Relaxed structures: F-43m AlSb(111)B on Fm-3m Li2O(111)

4 cells of AlSb(111)B on 7 of Li2O(111), with [10-1] along [2-31]; the film is strained by −2.1% and −2.1% in the plane and +1.2% along its normal. The learned potential PET-MAD placed the film on the substrate, for up to three pairs of terminations. DFT then relaxed up to 6 Å on each side of the interface, with the rest of the substrate held and the rest of the film rigid, and the same atoms of each slab alone.

The interface (28 Al, 98 Li, 49 O and 28 Sb atoms), relaxed in r2SCAN+rVV10:
203
Lattice="-1.6139 8.3859 0 -6.4555 -5.5906 0 0 0 56" pbc="T T F"
Li -6.454 -3.729 7.142
Li -4.84 -0.934 7.142
Li -1.612 -0.934 7.142
Li -6.454 1.861 7.142
Li -3.226 1.861 7.142
Li -4.84 4.656 7.142
Li -1.612 4.656 7.142
O -4.839 -2.797 7.769
O -6.453 -0.001 7.769
O -3.225 -0.001 7.769
O -8.067 2.794 7.769
O -4.839 2.794 7.769
O -1.611 2.794 7.769
O -3.225 5.589 7.769
Li -6.451 -1.863 8.428
Li -3.223 -1.863 8.428
Li -4.837 0.932 8.428
Li -1.61 0.932 8.428
Li -6.451 3.727 8.428
Li -3.223 3.727 8.428
Li -1.61 6.522 8.428
Li -4.841 -2.798 9.739
Li -6.455 -0.002 9.739
Li -3.227 -0.002 9.739
Li -4.841 2.793 9.739
Li -1.613 2.793 9.739
Li -3.227 5.588 9.739
Li -1.613 8.383 9.739
O -6.451 -1.864 10.397
O -3.223 -1.864 10.397
O -4.837 0.931 10.397
O -1.609 0.931 10.397
O -6.451 3.726 10.397
O -3.223 3.726 10.397
O -1.609 6.522 10.397
Li -6.454 -3.729 11.043
Li -4.84 -0.934 11.043
Li -1.613 -0.934 11.043
Li -6.454 1.862 11.043
Li -3.227 1.862 11.043
Li -4.84 4.657 11.043
Li -1.613 4.657 11.043
Li -6.455 -1.863 12.349
Li -3.228 -1.863 12.349
Li -4.842 0.932 12.349
Li -1.614 0.932 12.349
Li -6.455 3.727 12.349
Li -3.228 3.727 12.349
Li -1.614 6.522 12.349
O -6.455 -3.727 13.007
O -4.842 -0.932 13.007
O -1.614 -0.932 13.007
O -6.455 1.863 13.007
O -3.228 1.863 13.007
O -4.842 4.659 13.007
O -1.614 4.659 13.007
Li -4.842 -2.795 13.666
Li -6.455 0 13.666
Li -3.228 0 13.666
Li 0 0 13.666
Li -4.842 2.795 13.666
Li -1.614 2.795 13.666
Li -3.228 5.591 13.666
Li -6.455 -3.727 14.984
Li -4.842 -0.932 14.984
Li -1.614 -0.932 14.984
Li -6.455 1.863 14.984
Li -3.228 1.863 14.984
Li -4.842 4.659 14.984
Li -1.614 4.659 14.984
O -4.842 -2.795 15.643
O -6.455 0 15.643
O -3.228 0 15.643
O 0 0 15.643
O -4.842 2.795 15.643
O -1.614 2.795 15.643
O -3.228 5.591 15.643
Li -6.455 -1.863 16.302
Li -3.228 -1.863 16.302
Li -4.842 0.932 16.302
Li -1.614 0.932 16.302
Li -6.455 3.727 16.302
Li -3.228 3.727 16.302
Li -1.614 6.522 16.302
Li -4.842 -2.795 17.619
Li -6.455 0 17.619
Li -3.228 0 17.619
Li 0 0 17.619
Li -4.842 2.795 17.619
Li -1.614 2.795 17.619
Li -3.228 5.591 17.619
O -6.455 -1.863 18.278
O -3.228 -1.863 18.278
O -4.842 0.932 18.278
O -1.614 0.932 18.278
O -6.455 3.727 18.278
O -3.228 3.727 18.278
O -1.614 6.522 18.278
Li -6.455 -3.727 18.937
Li -4.842 -0.932 18.937
Li -1.614 -0.932 18.937
Li -6.455 1.863 18.937
Li -3.228 1.863 18.937
Li -4.842 4.659 18.937
Li -1.614 4.659 18.937
Li -6.454 -1.864 20.245
Li -4.831 0.907 20.24
Li -6.48 3.731 20.24
Li -3.21 3.747 20.24
Li -3.224 -1.86 20.254
Li -1.611 0.927 20.254
Li -1.617 6.522 20.253
O -6.465 -3.73 20.876
O -4.832 -0.941 20.876
O -1.613 -0.932 20.894
O -6.427 1.877 20.93
O -3.252 1.879 20.93
O -4.841 4.628 20.93
O -1.608 4.669 20.875
Li -4.84 2.795 21.437
Li -4.838 -2.827 21.554
Li -6.427 0.016 21.554
Li -3.223 0.008 21.576
Li -8.061 2.786 21.575
Li -1.64 2.808 21.554
Li -3.235 5.589 21.575
Li -6.517 -3.709 22.816
Li -4.824 -0.998 22.815
Li -1.563 4.702 22.814
Li -1.612 -0.933 22.889
Li -6.492 1.842 22.989
Li -3.19 1.838 22.992
Li -4.835 4.702 22.988
O -6.455 -5.57 23.509
O -4.857 -2.789 23.492
O -6.451 -0.022 23.492
O -3.244 -0.015 23.512
O -1.595 2.806 23.491
O -3.205 5.58 23.508
O -4.838 2.794 24.039
Li -6.454 -1.866 24.208
Li -3.187 -1.826 24.31
Li -4.865 0.557 24.313
Li -1.594 0.876 24.31
Li -6.754 3.928 24.308
Li -2.892 3.89 24.309
Li -1.667 6.533 24.307
Al -4.833 2.79 25.775
Sb -1.599 -0.948 26.884
Sb -4.787 -3.809 27.199
Sb -5.587 0.543 27.213
Sb -2.495 3.25 27.198
Al -3.893 -1.391 28.064
Al -0.85 1.266 28.061
Al -1.667 5.685 28.064
Al -4.824 2.801 28.494
Sb -4.019 -1.405 30.765
Sb -0.788 1.4 30.762
Sb -1.589 5.585 30.764
Sb -4.821 2.793 31.04
Al -6.435 -1.865 31.764
Al -3.207 0.93 31.764
Al -7.242 2.327 31.764
Al -4.014 5.123 31.764
Sb -6.435 -1.866 34.431
Sb -3.208 0.93 34.431
Sb -7.242 2.327 34.431
Sb -4.014 5.122 34.431
Al -4.821 -3.729 35.364
Al -1.593 -0.934 35.364
Al -5.628 0.464 35.364
Al -2.4 3.259 35.364
Sb -4.821 -3.729 38.032
Sb -1.594 -0.934 38.032
Sb -5.628 0.464 38.032
Sb -2.401 3.259 38.032
Al -4.014 -1.4 38.965
Al -0.786 1.396 38.965
Al -4.821 2.793 38.965
Al -1.593 5.589 38.965
Sb -4.014 -1.4 41.633
Sb -0.787 1.395 41.633
Sb -4.821 2.793 41.633
Sb -1.594 5.588 41.633
Al -6.435 -1.865 42.566
Al -3.207 0.93 42.566
Al -7.242 2.327 42.566
Al -4.014 5.123 42.566
Sb -6.439 -1.858 45.248
Sb -3.229 0.958 45.213
Sb -7.22 2.34 45.213
Sb -4.024 5.11 45.214
Al -1.597 -0.922 46.053
Al -4.821 -3.723 46.221
Al -5.632 0.473 46.223
Al -2.407 3.267 46.222
Sb -1.593 -0.934 48.76
Al -4.198 -1.44 48.855
Sb -5.509 0.786 48.905
Al -0.722 1.572 48.862
Sb -2.727 3.201 48.904
Sb -6.208 4.397 48.901
Al -1.464 5.453 48.851

The strained slab of F-43m AlSb(111)B alone (28 Al and 28 Sb atoms), relaxed in r2SCAN+rVV10:
56
Lattice="-1.6139 8.3859 0 -6.4555 -5.5906 0 0 0 35.84" pbc="T T F"
Al -4.018 5.108 6.481
Sb -5.632 0.458 7.299
Sb -4.728 -3.717 7.667
Sb -1.632 -1.043 7.675
Sb -2.465 3.323 7.665
Al -0.789 1.384 8.302
Al -4.139 -1.27 8.628
Al -4.883 2.615 8.629
Al -1.419 5.611 8.628
Sb -0.788 1.38 11.064
Sb -4.019 -1.409 11.261
Sb -4.824 2.774 11.264
Sb -1.588 5.576 11.261
Al -6.435 -1.879 12.145
Al -3.207 0.917 12.145
Al -7.242 2.314 12.145
Al -4.014 5.109 12.145
Sb -6.435 -1.879 14.813
Sb -3.208 0.916 14.813
Sb -7.242 2.314 14.813
Sb -4.014 5.109 14.813
Al -4.821 -3.742 15.746
Al -1.593 -0.947 15.746
Al -5.628 0.451 15.746
Al -2.4 3.246 15.746
Sb -4.821 -3.743 18.414
Sb -1.594 -0.947 18.414
Sb -5.628 0.45 18.414
Sb -2.401 3.246 18.414
Al -4.014 -1.413 19.347
Al -0.786 1.382 19.347
Al -4.821 2.78 19.347
Al -1.593 5.575 19.347
Sb -4.014 -1.413 22.015
Sb -0.787 1.382 22.015
Sb -4.822 2.78 22.015
Sb -1.594 5.575 22.015
Al -6.435 -1.879 22.948
Al -3.207 0.917 22.948
Al -7.242 2.314 22.948
Al -4.014 5.109 22.948
Sb -6.439 -1.871 25.629
Sb -3.229 0.944 25.594
Sb -7.22 2.327 25.594
Sb -4.024 5.097 25.595
Al -1.597 -0.935 26.435
Al -4.821 -3.736 26.602
Al -5.632 0.46 26.605
Al -2.407 3.254 26.603
Sb -1.593 -0.947 29.141
Al -4.198 -1.453 29.236
Al -0.722 1.558 29.243
Al -1.464 5.439 29.233
Sb -5.509 0.773 29.286
Sb -2.727 3.187 29.286
Sb -6.208 4.383 29.282

The interface (28 Al, 98 Li, 49 O and 28 Sb atoms), relaxed in r2SCAN+rVV10:
203
Lattice="-1.6139 8.3859 0 -6.4555 -5.5906 0 0 0 60.48" pbc="T T F"
Li -6.454 -3.729 7.879
Li -4.84 -0.934 7.879
Li -1.612 -0.934 7.879
Li -6.454 1.861 7.879
Li -3.226 1.861 7.879
Li -4.84 4.656 7.879
Li -1.612 4.656 7.879
O -4.839 -2.797 8.506
O -6.453 -0.001 8.506
O -3.225 -0.001 8.506
O -8.067 2.794 8.506
O -4.839 2.794 8.506
O -1.611 2.794 8.506
O -3.225 5.589 8.506
Li -6.451 -1.863 9.164
Li -3.223 -1.863 9.164
Li -4.837 0.932 9.164
Li -1.61 0.932 9.164
Li -6.451 3.727 9.164
Li -3.223 3.727 9.164
Li -1.61 6.522 9.164
Li -4.841 -2.798 10.476
Li -6.455 -0.002 10.476
Li -3.227 -0.002 10.476
Li -4.841 2.793 10.476
Li -1.613 2.793 10.476
Li -3.227 5.588 10.476
Li -1.613 8.383 10.476
O -6.451 -1.864 11.133
O -3.223 -1.864 11.133
O -4.837 0.931 11.133
O -1.609 0.931 11.133
O -6.451 3.726 11.133
O -3.223 3.726 11.133
O -1.609 6.522 11.133
Li -6.454 -3.729 11.78
Li -4.84 -0.934 11.78
Li -1.613 -0.934 11.78
Li -6.454 1.862 11.78
Li -3.227 1.862 11.78
Li -4.84 4.657 11.78
Li -1.613 4.657 11.78
Li -6.455 -1.863 13.085
Li -3.228 -1.863 13.085
Li -4.842 0.932 13.085
Li -1.614 0.932 13.085
Li -6.455 3.727 13.085
Li -3.228 3.727 13.085
Li -1.614 6.522 13.085
O -6.455 -3.727 13.744
O -4.842 -0.932 13.744
O -1.614 -0.932 13.744
O -6.455 1.863 13.744
O -3.228 1.863 13.744
O -4.842 4.659 13.744
O -1.614 4.659 13.744
Li -4.842 -2.795 14.403
Li -6.455 0 14.403
Li -3.228 0 14.403
Li 0 0 14.403
Li -4.842 2.795 14.403
Li -1.614 2.795 14.403
Li -3.228 5.591 14.403
Li -6.455 -3.727 15.721
Li -4.842 -0.932 15.721
Li -1.614 -0.932 15.721
Li -6.455 1.863 15.721
Li -3.228 1.863 15.721
Li -4.842 4.659 15.721
Li -1.614 4.659 15.721
O -4.842 -2.795 16.38
O -6.455 0 16.38
O -3.228 0 16.38
O 0 0 16.38
O -4.842 2.795 16.38
O -1.614 2.795 16.38
O -3.228 5.591 16.38
Li -6.455 -1.863 17.038
Li -3.228 -1.863 17.038
Li -4.842 0.932 17.038
Li -1.614 0.932 17.038
Li -6.455 3.727 17.038
Li -3.228 3.727 17.038
Li -1.614 6.522 17.038
Li -4.842 -2.795 18.356
Li -6.455 0 18.356
Li -3.228 0 18.356
Li 0 0 18.356
Li -4.842 2.795 18.356
Li -1.614 2.795 18.356
Li -3.228 5.591 18.356
O -6.455 -1.863 19.015
O -3.228 -1.863 19.015
O -4.842 0.932 19.015
O -1.614 0.932 19.015
O -6.455 3.727 19.015
O -3.228 3.727 19.015
O -1.614 6.522 19.015
Li -6.455 -3.727 19.674
Li -4.842 -0.932 19.674
Li -1.614 -0.932 19.674
Li -6.455 1.863 19.674
Li -3.228 1.863 19.674
Li -4.842 4.659 19.674
Li -1.614 4.659 19.674
Li -6.458 -1.863 20.993
Li -3.227 -1.863 20.991
Li -4.841 0.932 20.992
Li -1.613 0.936 20.993
Li -6.454 3.729 20.992
Li -3.225 3.726 20.993
Li -1.614 6.523 20.992
O -6.455 -3.722 21.646
O -4.84 -0.929 21.643
O -1.614 -0.93 21.643
O -6.455 1.865 21.638
O -3.224 1.864 21.647
O -4.842 4.661 21.643
O -1.616 4.659 21.646
Li -6.454 -5.584 22.305
Li -4.842 -2.79 22.306
Li -6.459 0.002 22.307
Li -3.225 0.002 22.306
Li -4.839 2.795 22.307
Li -1.613 2.798 22.322
Li -3.229 5.591 22.308
Li -6.451 -3.723 23.644
Li -4.843 -0.92 23.635
Li -1.602 -0.931 23.633
Li -6.455 1.867 23.626
Li -3.225 1.864 23.645
Li -4.846 4.656 23.632
Li -1.617 4.664 23.644
O -6.45 -5.583 24.265
O -4.841 -2.782 24.28
O -6.46 0.004 24.267
O -3.22 0 24.282
O -4.84 2.796 24.267
O -1.613 2.799 24.309
O -3.232 5.591 24.28
Li -3.225 -1.86 24.939
Li -6.453 -1.846 24.958
Li -4.854 0.944 24.955
Li -1.603 0.927 24.961
Li -6.45 3.723 24.963
Li -3.243 3.73 24.959
Li -1.606 6.533 24.962
Sb -4.787 0.093 27.808
Sb -5.595 4.486 27.784
Sb -2.527 7.168 27.79
Al -6.006 -4.965 29.05
Al -3.222 -1.673 29.036
Al -7.051 0.376 29.067
Al -4.689 2.385 29.058
Sb -6.467 -4.442 31.617
Sb -7.277 -0.3 31.626
Sb -4.007 2.528 31.623
Sb -3.226 -1.667 31.671
Al -5.636 -2.131 32.571
Al -2.418 0.653 32.57
Al -6.455 2.058 32.556
Al -3.239 4.862 32.573
Sb -5.644 -2.121 35.233
Sb -2.416 0.674 35.233
Sb -6.451 2.072 35.233
Sb -3.223 4.867 35.233
Al -4.836 0.209 36.166
Al -1.609 3.004 36.166
Al -5.644 4.402 36.166
Al -2.416 7.197 36.166
Sb -4.837 0.209 38.834
Sb -1.609 3.004 38.834
Sb -5.644 4.402 38.834
Sb -2.416 7.197 38.834
Al -6.45 -4.45 39.767
Al -3.223 -1.655 39.767
Al -7.257 -0.257 39.767
Al -4.03 2.538 39.767
Sb -6.451 -4.45 42.435
Sb -3.223 -1.655 42.435
Sb -7.258 -0.257 42.435
Sb -4.03 2.538 42.435
Al -5.643 -2.121 43.368
Al -2.416 0.675 43.368
Al -6.45 2.072 43.368
Al -3.223 4.868 43.368
Sb -5.644 -2.121 46.036
Sb -2.416 0.674 46.036
Sb -6.451 2.072 46.036
Sb -3.223 4.867 46.036
Al -5.645 4.403 46.521
Al -4.808 0.213 47.08
Al -1.619 2.976 47.081
Al -2.435 7.218 47.081
Sb -5.644 4.397 49.023
Sb -4.721 0.228 49.87
Sb -1.643 2.9 49.875
Sb -2.5 7.288 49.873
Al -7.258 -0.248 50.027
Al -6.042 -4.371 50.647
Al -3.359 -2.054 50.644
Al -4.294 2.849 50.639
Sb -5.635 4.398 52.583

The strained slab of F-43m AlSb(111)B alone (28 Al and 28 Sb atoms), relaxed in r2SCAN+rVV10:
56
Lattice="-1.6139 8.3859 0 -6.4555 -5.5906 0 0 0 38.4" pbc="T T F"
Sb -4.786 0.132 6.831
Sb -5.615 4.507 6.826
Sb -2.516 7.176 6.828
Al -6.057 -4.909 8.067
Al -3.225 -1.645 8.083
Al -7.062 0.332 8.076
Al -4.637 2.426 8.066
Sb -6.476 -4.418 10.654
Sb -3.225 -1.65 10.717
Sb -7.272 -0.289 10.658
Sb -3.995 2.549 10.652
Al -5.631 -2.115 11.612
Al -2.421 0.667 11.612
Al -6.451 2.077 11.58
Al -3.235 4.882 11.612
Sb -5.639 -2.124 14.271
Sb -2.412 0.671 14.271
Sb -6.446 2.069 14.271
Sb -3.219 4.864 14.271
Al -4.832 0.206 15.203
Al -1.605 3.001 15.203
Al -5.639 4.399 15.203
Al -2.411 7.194 15.203
Sb -4.832 0.205 17.871
Sb -1.605 3.001 17.871
Sb -5.639 4.398 17.871
Sb -2.412 7.194 17.871
Al -6.446 -4.453 18.804
Al -3.218 -1.658 18.804
Al -7.253 -0.26 18.804
Al -4.025 2.535 18.804
Sb -6.446 -4.454 21.472
Sb -3.219 -1.658 21.472
Sb -7.253 -0.261 21.472
Sb -4.025 2.535 21.472
Al -5.639 -2.124 22.405
Al -2.411 0.671 22.405
Al -6.446 2.069 22.405
Al -3.218 4.864 22.405
Sb -5.639 -2.124 25.073
Sb -2.412 0.671 25.073
Sb -6.446 2.069 25.073
Sb -3.219 4.864 25.073
Al -5.641 4.399 25.559
Al -4.804 0.21 26.117
Al -1.614 2.973 26.119
Al -2.431 7.215 26.119
Sb -5.64 4.394 28.061
Sb -4.716 0.224 28.907
Sb -1.638 2.897 28.912
Sb -2.496 7.285 28.91
Al -7.254 -0.251 29.065
Al -6.038 -4.375 29.684
Al -3.355 -2.057 29.682
Al -4.29 2.846 29.677
Sb -5.631 4.394 31.62
